Relaxed crystal structures

Mn6Sn2CN (P4/mmm), relaxed in r2SCAN:
{"group": "P4/mmm", "cell": {"a": 4.158, "c": 8.027}, "sites": [["Mn", "2e", 0, 0.5, 0.5], ["Mn", "2f", 0, 0.5, 0], ["Mn", "2g", 0, 0, 0.2496], ["Sn", "2h", 0.5, 0.5, 0.2469], ["C", "1a", 0, 0, 0], ["N", "1b", 0, 0, 0.5]]}

Gd6C3Cl5 (C2/m), relaxed in r2SCAN:
{"group": "C2/m", "cell": {"a": 16.5, "b": 3.696, "c": 12.822, "beta": 127.56}, "sites": [["Gd", "4i", 0.072, 0, 0.7176], ["Gd", "4i", 0.1819, 0, 0.0439], ["Gd", "4i", 0.4556, 0, 0.8405], ["C", "2a", 0, 0, 0], ["C", "4i", 0.3761, 0, 0.1277], ["Cl", "2d", 0, 0.5, 0.5], ["Cl", "4i", 0.1242, 0, 0.3696], ["Cl", "4i", 0.2496, 0, 0.7445]]}

Gd2CCl (P63/mmc), relaxed in r2SCAN:
{"group": "P6_3/mmc", "cell": {"a": 3.688, "c": 13.769}, "sites": [["Gd", "4f", "1/3", "2/3", 0.5941], ["C", "2a", 0, 0, 0], ["Cl", "2c", "1/3", "2/3", 0.25]]}

PuB2C (R-3m), relaxed in r2SCAN:
{"group": "R-3m", "cell": {"a": 6.586, "c": 11}, "sites": [["Pu", "3a", 0, 0, 0], ["Pu", "6c", 0, 0, 0.3105], ["B", "18g", 0.2738, 0, 0.5], ["C", "9d", 0.5, 0, 0.5]]}
